Relaxed structures: amorphous Ge16Sb5Te71S8

A learned potential made each cell by melting and quenching, and DFT then relaxed it at 0 K.

A cell of the glass, with its volume free (Ge16S8Sb4Te70), relaxed in r2SCAN+rVV10:
98
Lattice="15.0335 0 0 0 15.0335 0 0 0 15.0335" pbc="T T T"
Te 4.426 5.582 0.1
Ge 8.084 11.96 0.191
Te 14.711 11.809 0.28
Te 0.899 3.17 0.631
Te 13.758 9.243 0.812
Sb 1.108 7.622 0.863
Te 10.49 11.702 1.164
Te 4.864 8.178 1.26
Te 8.596 5.183 1.367
Te 6.496 2.264 1.456
Te 4.223 13.335 1.918
Te 4.113 1.04 2.034
Te 14.709 5.303 1.993
Te 6.638 10.792 2.082
Te 10.65 14.517 2.063
Sb 8.806 8.986 2.504
Te 6.626 7.001 3.116
Te 0.08 14.553 3.173
Te 10.212 2.386 3.363
Te 2.471 4.937 3.422
Ge 7.777 1.423 3.59
Te 8.42 13.928 3.675
Te 11.485 6.782 3.954
Te 14.045 7.936 4.05
Te 1.491 10.717 4.247
Te 12.217 11.658 4.416
S 8.897 9.798 4.795
Ge 14.669 12.53 4.801
Te 1.861 0.696 4.959
Te 8.667 5.283 5.031
Ge 1.425 3.23 5.146
Te 4.825 4.526 5.065
S 12.41 0.694 5.489
Te 14.019 3.849 5.586
Ge 10.2 1.252 5.891
Te 6.505 1.843 5.871
Ge 14.616 6.377 6.105
Sb 10.255 8.185 6.104
Te 5.039 9.269 6.128
Te 6.951 12.439 6.349
Te 12.358 10.079 6.692
Te 2.058 7.079 6.78
S 3.121 12.859 6.841
Sb 2.488 10.404 6.895
Te 3.241 3.312 7.036
Te 10.786 3.819 7.132
Te 14.862 13.179 7.33
Te 7.274 5.998 7.38
Ge 12.743 14.661 7.383
Ge 7.234 14.856 7.44
Ge 4.96 12.709 8.024
Te 10.737 13.132 8.028
Te 13.074 6.872 8.162
Te 8.403 10.408 8.277
Ge 5.942 9.493 8.576
Ge 8.933 4.626 8.895
S 5.464 14.697 8.904
S 13.407 1.028 9.018
Te 9.281 0.267 9.079
Ge 12.399 3.047 9.142
Te 14.905 9.47 9.437
Te 1.805 7.452 9.51
Te 14.331 4.845 9.587
S 4.701 11.094 9.582
Te 7.258 2.818 9.811
Te 1.675 1.463 10.075
Te 6.182 7.49 10.239
Te 9.449 8.598 10.219
Te 11.384 10.66 10.482
Te 4.025 5.118 10.876
Te 10.369 5.491 10.922
Te 1.098 11.456 10.947
Te 3.079 14.443 11.255
Te 11.1 2.806 11.399
Te 8.541 13.045 11.432
Te 13.164 13.53 11.488
Te 1.92 3.44 11.943
Te 4.715 8.987 12.516
Te 5.391 1.345 12.621
Te 7.859 2.643 12.552
Te 12.63 9.361 12.625
Ge 14.192 11.503 12.74
Ge 3.533 6.677 12.928
S 5.043 12.461 12.899
Te 8.145 10.658 12.963
Ge 6.611 14.096 12.959
Te 0.928 6.919 13.164
Te 11.272 14.506 13.273
Te 14.109 2.785 13.596
Te 1.613 14.306 13.654
Te 7.714 6.482 14.132
Te 10.033 8.11 14.105
Te 12.064 6.07 14.264
Te 2.724 10.198 14.416
Ge 3.506 12.684 14.534
Te 13.156 0.546 15.02
Te 10.68 3.855 14.977
S 7.523 14.12 15.018

A cell of the glass, with its volume free (Ge16S8Sb6Te72), relaxed in r2SCAN+rVV10:
102
Lattice="15.215 0 0 0 15.215 0 0 0 15.215" pbc="T T T"
Te 7.292 4.096 0.05
Te 13.485 3.723 0.292
Te 11.439 15.064 0.548
Te 8.931 10.269 0.687
Te 1.428 11.176 0.76
Ge 5.686 0.546 1.135
Te 4.088 2.64 1.3
Te 3.958 13.832 1.5
Ge 9.21 14.073 1.51
Te 7.889 6.301 1.63
Te 5.909 11.858 1.647
Te 3.653 8.184 1.679
Te 12.442 5.733 2.173
Te 0.69 0.556 2.288
Te 7.692 0.539 2.849
Sb 10.87 3.419 2.802
Te 10.113 12.061 2.982
Te 14.664 9.163 3.105
Te 13.839 11.901 3.247
Te 4.983 6.459 3.32
Te 0.788 3.459 3.374
Te 13.232 0.012 3.462
Te 10.925 8.168 3.494
Te 4.24 10.462 3.699
Te 8.56 4.696 3.831
Te 0.721 6.336 4.127
Te 6.773 9.153 4.528
Te 5.432 2.922 4.603
Te 0.909 12.559 4.712
Te 3.785 0.793 5.091
Sb 8.148 11.608 5.104
Te 10.824 14.644 5.101
Ge 14.501 2.765 5.423
Te 3.183 6.813 5.442
Sb 12.999 9.299 5.382
Te 11.967 3.692 5.605
Te 14.922 0.177 5.707
Te 9.252 7.627 5.66
Te 5.796 14.244 6.084
Te 4.079 12.144 6.177
S 12.861 6.989 6.407
Te 8.441 1.79 6.592
Ge 11.031 1.442 6.695
Te 5.333 4.876 6.671
Ge 14.958 6.356 6.674
Te 0.672 10.339 6.681
Te 9.84 10.164 6.868
Te 0.197 3.965 7.551
S 13.014 12.943 7.648
Te 0.944 7.898 8.333
Te 10.451 12.922 8.419
S 12.127 0.974 8.612
Te 7.498 12.516 8.604
Te 5.091 1.467 8.757
Ge 7.447 2.565 8.857
Te 3.179 5.521 9.022
Sb 14.616 11.794 8.974
Te 2.802 13.556 8.983
S 11.112 4.197 9.056
Te 7.166 5.116 9.088
S 3.884 9.799 9.194
S 7.089 8.748 9.314
S 10.355 7.445 9.496
Te 12.966 9.637 9.862
Ge 11.081 2.24 10.123
Ge 3.882 3.234 10.237
Ge 9.699 5.414 10.367
Ge 11.145 11.358 10.48
Ge 3.199 11.493 10.518
Te 1.514 2.179 10.664
Ge 8.829 8.499 10.702
Ge 5.409 9.168 10.722
Te 8.684 1.538 10.917
Te 6.639 13.66 10.913
Ge 1.883 14.843 11.098
Te 2.325 6.708 11.378
Te 14.536 14.42 11.421
Te 14.397 5.399 11.542
S 9.377 10.471 11.568
Te 1.09 10.638 11.85
Te 4.954 7.002 12.229
Te 5.315 11.486 12.226
Te 12.385 2.064 12.372
Te 5.129 3.54 12.51
Te 11.585 13.014 12.5
Te 11.829 5.352 12.638
Te 8.326 7 12.802
Te 3.125 14.229 13.312
Te 11.692 7.973 13.74
Ge 10.101 1.223 13.762
Sb 0.323 13.2 13.927
Te 6.749 0.381 14.002
Sb 2.835 2.571 13.954
Te 2.724 9.774 13.981
Ge 14.925 5.457 14.116
Te 13.098 11.441 14.117
Te 6.989 8.837 14.446
Te 7.888 12.882 14.747
Te 2.196 5.281 14.833
Te 14.275 7.892 14.788
Te 14.924 0.714 14.894
Te 10.033 3.698 14.978

A cell of the glass, with its volume free (Ge16S8Sb4Te70), relaxed in r2SCAN+rVV10:
98
Lattice="14.9525 0 0 0 14.9525 0 0 0 14.9525" pbc="T T T"
Ge 4.703 4.744 0.233
Ge 6.377 11.136 0.367
S 3.379 6.531 0.496
Te 10.551 6.403 0.638
Ge 9.755 8.811 0.75
Te 13.677 2.007 0.952
Te 7.068 8.671 1.081
Te 1.334 13.622 1.181
Te 11.853 14.924 1.419
Te 1.917 2.754 1.808
Ge 1.023 9.034 2.024
Te 5.072 12.477 2.11
Te 8.206 2.954 2.201
S 10.923 10.028 2.24
Te 4.661 3.146 2.312
Te 14.504 6.875 2.413
Te 8.889 13.656 2.463
Te 12.363 3.785 2.565
Ge 3.44 6.779 2.72
Te 14.53 11.095 2.863
S 3.067 8.971 3.011
Sb 1.296 14.881 3.734
Te 5.685 6.006 3.793
Te 9.817 6.458 3.754
Te 7.346 11.777 3.814
Te 1.466 5.426 3.867
Te 12.451 14.638 4.116
Te 8.273 0.934 4.193
Ge 10.614 8.915 4.209
Te 4.07 0.018 4.635
Te 1.536 12.032 4.557
Ge 12.332 2.248 4.692
Te 6.367 8.398 5.092
Te 9.427 10.659 5.748
Te 9.982 2.891 5.763
Te 12.86 8.819 5.762
Te 13.342 5.902 5.855
Te 3.223 2.369 6.168
Te 14.321 2.837 6.255
Ge 3.227 6.214 6.265
Te 12.366 11.673 6.263
Te 4.824 11.22 6.427
Te 1.643 8.45 6.474
Te 9.103 6.67 6.555
Te 5.755 3.241 6.779
Te 14.743 0.052 6.921
Te 0.117 11.868 7.048
Te 8.167 13.523 7.036
Te 11.195 5.041 7.481
Te 3.789 13.646 7.539
Te 5.488 7.272 7.636
Ge 0.153 6.716 8.076
Te 10.059 0.268 8.175
Te 2.096 4.735 8.218
Sb 3.69 9.443 8.363
Sb 6.248 1.202 8.756
Te 12.195 8.167 8.871
Te 1.13 0.709 9.244
Ge 7.763 12.092 9.295
Te 8.411 2.842 9.704
S 12.052 2.319 9.791
S 13.111 13.374 9.789
Te 10.151 11.243 9.888
Te 2.963 12.356 10.013
Te 6.494 9.853 10.136
Te 13.921 9.922 10.069
Ge 10.922 13.645 10.133
Te 13.846 4.07 10.25
Te 4.97 5.764 10.413
Te 4.154 1.806 10.564
Te 7.757 5.529 10.634
Te 1.299 8.454 10.67
Te 6.911 13.784 11.128
Ge 14.548 14.508 11.071
Te 10.871 7.261 11.301
Ge 5.181 11.842 11.275
Te 0.996 5.858 11.685
Ge 11.824 1.697 11.919
Ge 12.392 5.293 12.1
Te 4.905 7.913 12.255
Te 10.21 14.688 12.402
Te 0.737 12.626 12.527
Sb 5.84 2.707 12.627
S 13.83 0.964 12.671
Te 10.744 3.644 13.233
S 3.739 3.78 13.43
Te 9.834 10.043 13.392
Ge 7.348 7.106 13.535
Te 4.369 11.111 13.629
Te 14.208 6.001 13.861
Te 13.314 12.199 13.935
Te 13.54 9.403 13.991
Te 1.287 9.293 14.391
Te 5.797 0.555 14.497
Te 8.645 12.28 14.57
Te 2.291 0.856 14.675
S 6.843 5.146 14.757
Te 8.431 1.4 14.897

A cell of the glass, with its volume free (Ge16S8Sb6Te72), relaxed in r2SCAN+rVV10:
102
Lattice="15.273 0 0 0 15.273 0 0 0 15.273" pbc="T T T"
Ge 13.302 7.252 0.307
Te 9.18 4.623 0.392
Te 5.331 3.121 0.515
Te 3.616 11.73 0.646
Te 0.016 12.75 0.597
Te 3.18 15.03 0.577
Te 4.53 9.083 0.819
Te 2.12 4.149 0.995
Te 7.052 6.533 1.205
Ge 6.035 12.51 1.269
Te 14.766 1.473 1.387
Te 12 0.515 1.497
Te 13.593 9.514 1.564
Te 9.099 15.084 1.619
Te 13.745 5.254 1.893
Te 5.695 14.983 2.035
Te 9.862 10.813 2.313
Te 9.817 3.642 2.848
Te 7.123 10.988 3.117
Te 3.666 5.805 3.443
Te 12.978 13.064 3.488
Ge 15.126 9.264 3.618
Te 11.069 6.024 3.737
S 1.805 10.364 3.657
Te 5.968 4.165 3.893
Sb 10.116 13.179 4.03
Te 3.192 14.023 4.089
Te 8.704 7.436 4.236
S 0.59 7.357 4.507
Te 11.059 1.087 4.946
Te 4.756 11.924 5.007
Te 4.549 7.718 5.35
Ge 2.217 8.803 5.28
Te 11.59 8.836 5.262
Te 13.555 14.983 5.445
Te 13.706 10.514 5.49
Te 2.245 2.137 5.644
Te 6.933 14.065 5.736
Te 7.272 5.63 5.787
Te 0.967 13.418 5.781
Te 8.598 1.113 6.381
Te 13.704 3.909 6.405
Te 10.857 12.458 6.767
Ge 1.859 0.123 7.283
Te 1.041 4.01 7.297
Te 7.262 10.266 7.312
Ge 8.407 12.645 7.399
Te 10.163 4.375 7.632
Te 1.538 9.769 7.628
Te 5.868 2.955 7.674
Te 13.258 7.291 7.709
S 3.838 14.449 7.758
Te 9.393 8.677 8.066
Ge 12.31 3.194 8.553
Ge 9.378 0.404 8.869
Te 11.998 0.599 9.087
Te 3.784 8.818 9.091
Te 0.212 0.616 9.236
Te 12.571 9.592 9.255
Sb 7.945 3.911 9.403
S 8.386 13.705 9.405
Te 14.952 6.193 9.605
Te 14.901 12.93 9.684
Te 4.13 2.613 9.868
Te 5.219 11.205 9.957
Sb 4.714 15.117 9.959
S 8.42 1.735 10.413
Te 12.21 12.719 10.35
Te 15.037 9.945 10.537
Ge 8.823 8.209 10.58
Te 13.411 4.199 10.734
Te 6.409 7.279 10.653
S 10.356 6.673 11.194
Te 2.458 14.102 11.372
Te 2.731 8.435 11.868
Te 2.584 5.204 12.014
Te 9.477 10.138 12.253
Te 4.043 11.99 12.26
Sb 11.779 8.316 12.395
Te 2.175 2.375 12.611
Te 7.023 4.542 12.561
Te 13.981 0.102 12.865
Ge 12.934 12.863 12.909
Te 9.904 15.126 12.869
S 5.878 0.595 13.038
Te 5.707 8.463 13.34
Te 15.046 11.356 13.369
Te 14.764 6.839 13.501
Te 11.728 3.542 13.795
Ge 4.15 1.467 14.095
Ge 11.847 1.024 14.178
Sb 7.536 2.226 14.162
Te 7.202 12.336 14.244
Ge 5.557 5.692 14.447
Ge 3.055 5.786 14.522
Te 8.304 8.346 14.554
S 11.228 7.427 14.732
Te 1.947 8.168 14.839
Ge 0.586 15.105 14.847
Sb 14.697 3.873 14.878
Te 11.447 11.907 14.937
Ge 9.394 13.518 14.851

A cell of the glass, with its volume free (Ge16S8Sb4Te70), relaxed in r2SCAN+rVV10:
98
Lattice="15.0577 0 0 0 15.0577 0 0 0 15.0577" pbc="T T T"
S 3.337 13.323 0.073
Te 6.175 6.564 0.511
Te 9.009 10.229 0.574
Te 14.507 13.909 0.573
Ge 1.475 12.281 0.746
Te 9.258 0.004 0.881
Sb 5.377 12.008 0.851
Te 0.807 3.1 1.426
Te 10.121 7.145 1.481
Te 11.59 11.305 1.706
Te 10.327 2.684 1.77
Te 6.47 4.156 1.842
S 13.955 8.427 1.774
Ge 2.653 4.881 2.013
Te 3.944 9.727 2.086
Ge 14.453 6.264 2.213
Ge 11.872 8.846 2.48
Te 2.477 0.438 2.862
S 1.54 6.596 2.93
Te 1.329 11.058 3.042
Te 6.782 0.511 3.44
Te 7.75 11.57 3.497
Te 13.786 12.176 3.528
Te 12.648 5.062 3.692
Te 11.838 0.582 3.776
Te 4.499 4.402 3.784
Te 7.099 8.979 4.033
Sb 14.042 2.618 4.314
Ge 4.479 14.921 4.438
Te 9.854 2.898 4.5
S 4.329 12.733 4.813
Te 7.971 5.076 4.889
Te 0.697 14.911 4.898
Te 14.842 8.691 5.057
Te 11.982 8.593 5.196
Te 1.471 4.057 5.712
Sb 6.478 12.217 6.006
Te 7.813 14.749 5.955
Te 8.959 8.617 6.131
Te 12.08 11.581 6.062
Te 3.898 9.151 6.186
Te 12.337 14.472 6.327
Ge 1.921 1.577 6.475
Te 4.438 1.112 6.752
Te 13.018 2.496 7.063
Te 9.029 5.086 7.437
Te 9.532 11.135 7.407
Ge 14.549 4.737 7.48
Te 4.761 6.874 7.491
Te 1.113 11.868 7.571
Te 15.012 7.73 7.663
Ge 1.998 9.421 7.96
Te 7.817 2.794 8.376
Te 0.512 1.052 8.623
Te 9.921 14.125 8.598
Te 4.742 12.357 8.797
Te 11.345 8.32 9.345
Te 6.625 10.398 9.53
Te 5.565 3.788 9.621
Ge 4.864 8.429 9.604
S 13.403 13.318 9.571
Te 0.724 3.972 9.788
Ge 0.08 11.991 9.907
S 2.761 9.141 10.061
Te 2.647 0.298 10.349
Te 12.424 5.928 10.3
Te 5.898 14.429 10.375
Te 8.214 7.486 10.481
Te 8.336 13.156 10.705
Te 0.035 6.556 10.813
S 14.614 10.005 10.815
Te 13.277 2.485 10.857
Te 9.543 3.86 11.001
Ge 12.424 9.656 11.395
Te 10.996 0.589 11.553
Te 5.668 7.165 11.712
Ge 12.655 13.589 11.69
Te 1.804 13.062 11.763
Sb 6.889 4.109 12.175
Te 11.064 11.65 12.389
Te 7.408 1.324 12.566
Te 8.913 9.018 12.887
Te 14.773 1.768 13.042
Ge 14.698 14.222 13.026
Te 3.713 3.856 13.065
Te 12.969 8.199 13.52
Te 10.214 4.663 13.648
Te 5.44 10.383 13.579
Ge 10.572 7.244 13.91
S 2.637 7.307 13.927
Te 1.039 10.487 13.959
Te 3.499 1.353 14.263
Te 11.497 0.799 14.41
Te 8.277 12.616 14.388
Ge 3.314 9.342 14.613
Te 6.125 0.749 14.944
Te 14.591 5.061 14.965
Ge 3.8 5.684 14.972

A cell of the glass, with its volume free (Ge16S8Sb6Te72), relaxed in r2SCAN+rVV10:
102
Lattice="15.2826 0 0 0 15.2826 0 0 0 15.2826" pbc="T T T"
S 14.298 14.82 0.006
Ge 8.452 2.116 0.091
Te 13.843 6.164 0.315
S 4.656 12.317 0.522
Te 8.24 13.692 0.474
Ge 11.297 8.603 0.65
Te 0.119 8.327 0.833
Te 9.29 10.313 0.784
Ge 0.062 13.261 1.311
Te 6.415 9.162 1.439
Te 10.196 0.871 1.566
Sb 2.04 4.966 1.588
Te 7.014 3.719 1.679
Te 13.307 11.79 2.1
Te 11.223 3.426 2.193
Te 3.68 8.828 2.328
Te 5.708 0.054 2.654
Te 2.359 2.472 2.837
Te 11.237 7.266 2.968
Te 3.986 6.219 3.185
Te 9.679 11.304 3.34
Te 1.739 13.806 3.346
Ge 6.901 2.066 3.752
Te 14.712 5.334 3.797
Te 13.645 1.208 3.99
S 6.728 8.153 4.204
Ge 0.297 2.93 4.347
Te 7.993 5.413 4.267
Ge 9.864 3.55 4.44
Te 13.107 8.666 4.491
Te 6.255 13.368 4.489
S 8.842 1.563 4.806
Sb 5.234 9.957 4.987
Ge 15.076 14.551 4.996
Sb 9.108 8.99 5.085
Te 11.066 13.994 5.251
Te 1.251 8.863 5.39
Te 5.614 3.527 5.485
Ge 3.878 14.038 5.51
Te 13.4 12.565 5.616
Ge 0.331 6.536 5.966
Te 11.405 4.806 6.15
Te 4.285 1.31 6.716
Te 11.658 9.744 6.657
Te 3.778 8.183 6.795
Te 2.337 5.015 6.882
Te 8.935 6.203 6.906
Te 7.441 10.487 6.887
Te 0.335 2.992 6.96
Te 11.477 0.849 7.068
Te 0.854 14.993 7.37
Te 3.9 12.25 7.503
Te 1.123 12.249 7.747
Te 13.806 6.929 7.879
Te 8.008 13.851 7.993
Te 6.507 7.751 8.123
S 8.032 2.476 8.393
Ge 9.375 0.682 8.579
Te 11.715 3.33 9.164
Sb 5.81 1.881 9.255
Te 5.566 5.321 9.292
Te 10.282 11.304 9.48
Te 14.78 5.016 9.624
Te 12.891 12.137 9.601
Te 2.164 9.219 9.669
Sb 2.233 5.784 9.873
Te 10.188 8.539 9.925
Te 6.493 14.538 10.181
Te 10.025 4.949 10.666
Te 6.576 10.023 10.691
Te 2.917 14.701 10.804
Te 2.374 3.097 10.869
Te 9.798 0.513 11.28
Te 12.362 1.52 11.269
Ge 4.323 8.758 11.262
Te 0.254 15.064 11.426
Te 0.527 10.148 11.749
Te 13.516 8.595 11.789
Te 5.005 6.283 11.858
Ge 8.776 2.992 11.969
Te 3.245 12.218 11.951
Te 6.237 2.915 12.297
Te 13.233 12.836 12.311
Te 8.846 8.087 12.368
Sb 14.02 5.962 12.72
S 1.219 6.261 12.804
Te 7.039 11.762 12.867
Ge 1.842 4.115 13.209
Te 10.954 11.435 13.203
Te 3.509 9.268 13.683
Te 7.012 0.394 14.041
Ge 0.542 0.526 13.973
S 9.68 3.399 13.989
Te 10.769 6.884 14.015
Te 15.084 2.989 14.414
Ge 2.988 12.988 14.461
Te 10.744 13.876 14.639
Ge 5.57 10.558 14.668
Te 2.991 0.272 14.767
Te 3.875 4.106 14.8
Te 13.412 10.186 15.08
S 1.168 11.868 15.19
